Relaxed structures: Cmcm CrB(010) on Fm-3m LaSb(100)

5 cells of CrB(010) on 2 of LaSb(100), with [201] along [001]; the film is strained by +0.9% and +0.7% in the plane and −0.2% along its normal. The learned potential PET-MAD placed the film on the substrate, for up to three pairs of terminations. DFT then relaxed up to 6 Å on each side of the interface, with the rest of the substrate held and the rest of the film rigid, and the same atoms of each slab alone.

The strained slab of Cmcm CrB(010) alone (30 B and 30 Cr atoms), relaxed in r2SCAN+rVV10:
60
Lattice="4.6235 4.6235 0 -4.6235 4.6235 0 0 0 23.04" pbc="T T F"
Cr -0.93 1.804 6.649
Cr 2.769 3.653 6.649
Cr -0.005 4.578 6.649
Cr -2.779 5.503 6.649
Cr 0.92 7.352 6.649
B 0.92 2.728 7.051
B -1.855 3.653 7.051
B 1.844 5.503 7.051
B -0.93 6.427 7.051
B -0.005 9.201 7.051
B -0.467 3.191 8.127
B -3.241 4.116 8.127
B 3.231 5.04 8.127
B 0.457 5.965 8.127
B -2.317 6.89 8.127
Cr 0.457 1.342 8.786
Cr 1.382 4.116 8.786
Cr -1.392 5.04 8.786
Cr 2.307 6.89 8.786
Cr -0.467 7.815 8.786
Cr -0.467 3.191 10.391
Cr -3.242 4.116 10.391
Cr 3.231 5.04 10.391
Cr 0.457 5.965 10.391
Cr -2.317 6.89 10.391
B 0.457 1.341 11.014
B 1.382 4.115 11.014
B -1.392 5.04 11.014
B 2.307 6.89 11.014
B -0.468 7.814 11.014
B -0.93 1.804 12.029
B 2.769 3.653 12.029
B -0.005 4.578 12.029
B -2.78 5.503 12.029
B 0.919 7.352 12.029
Cr 0.92 2.729 12.647
Cr -1.854 3.654 12.647
Cr 1.845 5.503 12.647
Cr -0.93 6.428 12.647
Cr -0.005 9.202 12.647
Cr -0.929 1.805 14.25
Cr 2.77 3.655 14.25
Cr -0.004 4.579 14.25
Cr -2.778 5.504 14.25
Cr 0.92 7.353 14.25
B 0.919 2.728 14.888
B -1.855 3.653 14.888
B 1.844 5.502 14.888
B -0.93 6.427 14.888
B -0.005 9.201 14.888
B -0.468 3.189 15.972
B -3.242 4.114 15.972
B 3.231 5.039 15.972
B 0.457 5.963 15.972
B -2.317 6.888 15.972
Cr 0.456 1.34 16.395
Cr 1.381 4.114 16.395
Cr -1.394 5.039 16.395
Cr 2.305 6.889 16.395
Cr -0.469 7.813 16.395

The interface (30 B, 30 Cr, 8 La and 8 Sb atoms), relaxed in r2SCAN+rVV10:
76
Lattice="4.6235 4.6235 0 -4.6235 4.6235 0 0 0 35.84" pbc="T T F"
Sb -0.004 0.015 6.781
Sb -0.004 4.638 6.781
La -2.312 2.329 6.941
La 2.312 2.33 6.941
La 0.005 0.013 10.069
Sb -2.316 2.323 10.099
Sb 2.307 2.323 10.099
La 0.005 4.637 10.069
La 2.304 2.318 13.337
Sb -0.008 4.63 13.338
Sb 4.616 4.63 13.279
La 2.304 6.942 13.34
La 4.605 4.622 16.471
La -0.017 4.623 16.606
Sb 2.293 2.311 16.768
Sb 2.294 6.935 16.753
B 0.862 2.796 18.796
B -1.848 3.737 18.787
B 1.807 5.507 18.788
B -0.903 6.448 18.795
B 4.603 4.622 18.971
Cr -0.959 1.869 19.205
Cr 2.736 3.687 19.208
Cr -2.778 5.557 19.208
Cr 0.919 7.375 19.205
Cr -0.02 4.622 19.366
Cr 0.916 2.759 20.941
Cr -1.884 3.697 20.935
Cr 1.843 5.546 20.936
Cr -0.957 6.484 20.941
Cr 4.603 4.622 20.973
B -0.942 1.853 21.522
B 2.754 3.7 21.526
B -0.021 4.622 21.543
B -2.796 5.544 21.526
B 0.901 7.391 21.522
B 1.369 4.157 22.549
B -1.41 5.086 22.549
B 2.291 6.934 22.544
B 0.442 1.387 22.557
B -0.483 7.857 22.557
Cr 2.291 2.31 23.18
Cr -0.487 3.235 23.175
Cr -3.25 4.156 23.182
Cr 3.209 5.088 23.182
Cr 0.446 6.008 23.175
Cr 0.442 1.386 24.797
Cr 1.367 4.16 24.797
Cr -1.408 5.085 24.797
Cr 2.291 6.934 24.797
Cr -0.483 7.859 24.797
B 2.291 2.31 25.41
B -0.483 3.235 25.41
B -3.257 4.159 25.41
B 3.216 5.084 25.41
B 0.442 6.009 25.41
B 0.904 2.772 26.468
B -1.87 3.696 26.468
B 4.603 4.621 26.468
B 1.829 5.546 26.468
B -0.945 6.47 26.468
Cr -0.945 1.846 27.012
Cr 2.753 3.696 27.012
Cr -0.021 4.621 27.012
Cr -2.795 5.545 27.012
Cr 0.904 7.395 27.012
Cr 0.906 2.772 28.74
Cr -1.868 3.697 28.74
Cr 4.605 4.622 28.74
Cr 1.831 5.546 28.74
Cr -0.943 6.471 28.74
B -0.943 1.847 29.082
B 2.756 3.696 29.082
B -0.018 4.621 29.082
B -2.792 5.546 29.082
B 0.907 7.395 29.082

The strained slab of Cmcm CrB(010) alone (30 B and 30 Cr atoms), relaxed in r2SCAN+rVV10:
60
Lattice="4.6235 4.6235 0 -4.6235 4.6235 0 0 0 24" pbc="T T F"
B 0.906 2.778 6.852
B -1.868 3.703 6.852
B 4.605 4.628 6.852
B 1.831 5.552 6.852
B -0.944 6.477 6.852
Cr -0.944 1.854 7.267
Cr 2.755 3.703 7.267
Cr -0.019 4.628 7.267
Cr -2.793 5.552 7.267
Cr 0.906 7.402 7.267
Cr 0.905 2.778 8.952
Cr -1.869 3.703 8.952
Cr 4.604 4.628 8.952
Cr 1.83 5.552 8.952
Cr -0.944 6.477 8.952
B -0.944 1.853 9.54
B 2.755 3.703 9.54
B -0.019 4.628 9.54
B -2.793 5.552 9.54
B 0.906 7.402 9.54
B 0.443 1.391 10.566
B 1.368 4.165 10.566
B -1.406 5.09 10.566
B 2.293 6.939 10.566
B -0.481 7.864 10.566
Cr 2.293 2.316 11.187
Cr -0.481 3.241 11.187
Cr -3.256 4.165 11.187
Cr 3.217 5.09 11.187
Cr 0.443 6.015 11.187
Cr 0.443 1.391 12.808
Cr 1.368 4.166 12.808
Cr -1.406 5.09 12.808
Cr 2.293 6.94 12.808
Cr -0.481 7.864 12.808
B 2.293 2.316 13.421
B -0.482 3.24 13.421
B -3.256 4.165 13.421
B 3.217 5.09 13.421
B 0.443 6.014 13.421
B 0.905 2.777 14.479
B -1.869 3.702 14.479
B 4.604 4.627 14.479
B 1.83 5.551 14.479
B -0.944 6.476 14.479
Cr -0.944 1.852 15.023
Cr 2.755 3.702 15.023
Cr -0.019 4.626 15.023
Cr -2.793 5.551 15.023
Cr 0.905 7.401 15.023
Cr 0.907 2.778 16.752
Cr -1.867 3.703 16.752
Cr 4.606 4.628 16.752
Cr 1.832 5.552 16.752
Cr -0.942 6.477 16.752
B -0.941 1.853 17.093
B 2.758 3.702 17.093
B -0.016 4.627 17.093
B -2.791 5.551 17.093
B 0.908 7.401 17.093
